Relaxed structures from a DFT study of Nb on W's site at the ⟨100⟩ edge dislocation in W (Im-3m)

They can include metastable forms and reference structures, such as a clean host or a free molecule. Learned potentials proposed many of the starting structures, and made any amorphous part.

The defect in the perfect supercell (NbW251), relaxed in PBEsol with the first 46 atoms held:
252
Lattice="22.0824 0 0 11.0412 20.0759 0 0 0 8.9226" pbc="T T T"
W 11.041 2.231 0
W 11.041 6.692 0
W 9.464 8.923 0
W 12.619 8.923 0
W 17.35 11.153 0
W 20.505 11.153 0
W 23.66 11.153 0
W 26.814 11.153 0
W 22.082 13.384 0
W 22.082 17.845 0
W 11.041 0 2.231
W 11.041 4.461 2.231
W 9.464 6.692 2.231
W 12.619 6.692 2.231
W 7.887 8.923 2.231
W 11.041 8.923 2.231
W 14.196 8.923 2.231
W 18.928 11.153 2.231
W 22.082 11.153 2.231
W 25.237 11.153 2.231
W 20.505 13.384 2.231
W 23.66 13.384 2.231
W 22.082 15.615 2.231
W 11.041 2.231 4.461
W 11.041 6.692 4.461
W 9.464 8.923 4.461
W 12.619 8.923 4.461
W 17.35 11.153 4.461
W 20.505 11.153 4.461
W 23.66 11.153 4.461
W 26.814 11.153 4.461
W 22.082 13.384 4.461
W 22.082 17.845 4.461
W 11.041 0 6.692
W 11.041 4.461 6.692
W 9.464 6.692 6.692
W 12.619 6.692 6.692
W 7.887 8.923 6.692
W 11.041 8.923 6.692
W 14.196 8.923 6.692
W 18.928 11.153 6.692
W 22.082 11.153 6.692
W 25.237 11.153 6.692
W 20.505 13.384 6.692
W 23.66 13.384 6.692
W 22.082 15.615 6.692
Nb 0 0 0
W 3.162 0 -0.001
W 6.314 0 0
W 9.464 0 0
W 12.617 0 0
W 15.768 0 0
W 18.92 0 0
W 1.585 2.241 0
W 4.736 2.231 0
W 7.888 2.231 0
W 14.194 2.231 0
W 17.346 2.231 0
W 20.497 2.241 0
W 3.154 4.46 0
W 6.309 4.462 0
W 9.464 4.462 0
W 12.618 4.462 0
W 15.773 4.462 0
W 18.928 4.46 0
W 22.082 4.465 0
W 4.733 6.693 0
W 7.887 6.692 0
W 14.195 6.693 0
W 17.35 6.693 0
W 20.505 6.693 0
W 23.66 6.693 0
W 6.309 8.923 0
W 15.773 8.922 0
W 18.928 8.923 0
W 22.082 8.923 0
W 25.237 8.923 0
W 7.886 11.153 0
W 11.041 11.153 0
W 14.196 11.153 0
W 9.464 13.383 0
W 12.619 13.383 0
W 15.774 13.383 0
W 18.928 13.383 0
W 25.236 13.383 0
W 28.391 13.383 0
W 11.041 15.611 0
W 14.195 15.616 -0.001
W 17.351 15.614 0
W 20.505 15.614 0
W 23.659 15.614 0
W 26.814 15.614 0
W 29.97 15.617 0
W 12.626 17.835 -0.001
W 15.777 17.845 -0.001
W 18.929 17.845 0
W 25.235 17.845 0
W 28.387 17.845 0
W 31.538 17.835 0
W 1.585 0 2.241
W 4.736 0 2.23
W 7.888 0 2.231
W 14.194 0 2.231
W 17.346 0 2.23
W 20.498 0 2.241
W 3.157 2.232 2.232
W 6.311 2.231 2.231
W 9.464 2.231 2.231
W 12.618 2.231 2.231
W 15.771 2.231 2.231
W 18.925 2.232 2.232
W 22.082 2.236 2.235
W 4.733 4.462 2.231
W 7.887 4.462 2.231
W 14.195 4.462 2.231
W 17.35 4.462 2.231
W 20.505 4.465 2.232
W 23.66 4.465 2.232
W 6.31 6.692 2.231
W 15.773 6.692 2.231
W 18.927 6.692 2.23
W 22.082 6.694 2.231
W 25.238 6.692 2.23
W 17.35 8.923 2.231
W 20.505 8.923 2.231
W 23.66 8.923 2.231
W 26.815 8.923 2.231
W 6.309 11.153 2.231
W 9.464 11.153 2.231
W 12.619 11.153 2.231
W 15.774 11.153 2.231
W 7.886 13.384 2.23
W 11.041 13.382 2.23
W 14.196 13.383 2.23
W 17.351 13.384 2.231
W 26.814 13.384 2.231
W 9.463 15.611 2.232
W 12.619 15.611 2.232
W 15.774 15.614 2.23
W 18.928 15.614 2.231
W 25.236 15.614 2.231
W 28.391 15.614 2.231
W 11.041 17.84 2.235
W 14.198 17.844 2.232
W 17.352 17.845 2.231
W 20.505 17.845 2.231
W 23.659 17.845 2.231
W 26.813 17.845 2.231
W 29.966 17.844 2.232
W 0 0 4.461
W 3.153 0 4.461
W 6.309 0 4.461
W 9.464 0 4.461
W 12.618 0 4.461
W 15.773 0 4.461
W 18.929 0 4.461
W 1.578 2.236 4.461
W 4.733 2.231 4.461
W 7.887 2.231 4.461
W 14.195 2.231 4.461
W 17.35 2.231 4.461
W 20.505 2.236 4.461
W 3.155 4.463 4.461
W 6.31 4.462 4.461
W 9.464 4.462 4.461
W 12.618 4.462 4.461
W 15.773 4.462 4.461
W 18.927 4.463 4.461
W 22.082 4.467 4.461
W 4.733 6.693 4.461
W 7.887 6.692 4.461
W 14.196 6.692 4.462
W 17.35 6.693 4.461
W 20.504 6.694 4.461
W 23.66 6.694 4.461
W 6.31 8.923 4.461
W 15.773 8.923 4.461
W 18.927 8.923 4.461
W 22.082 8.923 4.461
W 25.237 8.923 4.461
W 7.886 11.153 4.461
W 11.041 11.152 4.461
W 14.196 11.153 4.461
W 9.463 13.382 4.461
W 12.619 13.382 4.461
W 15.774 13.383 4.461
W 18.928 13.384 4.461
W 25.237 13.384 4.461
W 28.391 13.383 4.461
W 11.041 15.609 4.461
W 14.197 15.613 4.461
W 17.351 15.614 4.461
W 20.505 15.614 4.461
W 23.659 15.614 4.461
W 26.814 15.614 4.461
W 29.968 15.613 4.461
W 12.619 17.84 4.461
W 15.774 17.845 4.461
W 18.928 17.845 4.461
W 25.236 17.845 4.461
W 28.391 17.845 4.461
W 31.546 17.84 4.461
W 1.585 0 6.681
W 4.737 0 6.692
W 7.888 0 6.692
W 14.194 0 6.692
W 17.346 0 6.692
W 20.498 0 6.681
W 3.157 2.232 6.69
W 6.311 2.231 6.692
W 9.464 2.231 6.692
W 12.618 2.231 6.692
W 15.772 2.231 6.692
W 18.925 2.232 6.69
W 22.082 2.236 6.688
W 4.733 4.462 6.692
W 7.887 4.462 6.692
W 14.195 4.462 6.692
W 17.35 4.462 6.692
W 20.504 4.465 6.691
W 23.66 4.465 6.69
W 6.31 6.692 6.692
W 15.773 6.692 6.692
W 18.927 6.692 6.693
W 22.082 6.694 6.692
W 25.238 6.692 6.692
W 17.35 8.923 6.692
W 20.505 8.923 6.692
W 23.66 8.923 6.692
W 26.815 8.923 6.692
W 6.309 11.153 6.692
W 9.464 11.153 6.692
W 12.619 11.153 6.692
W 15.774 11.153 6.692
W 7.886 13.384 6.692
W 11.041 13.382 6.692
W 14.196 13.383 6.692
W 17.351 13.383 6.692
W 26.814 13.384 6.692
W 9.463 15.611 6.69
W 12.619 15.611 6.69
W 15.774 15.614 6.692
W 18.928 15.614 6.692
W 25.236 15.614 6.692
W 28.391 15.614 6.692
W 11.041 17.84 6.687
W 14.199 17.844 6.69
W 17.352 17.845 6.692
W 20.505 17.845 6.692
W 23.659 17.845 6.692
W 26.813 17.845 6.692
W 29.966 17.844 6.69
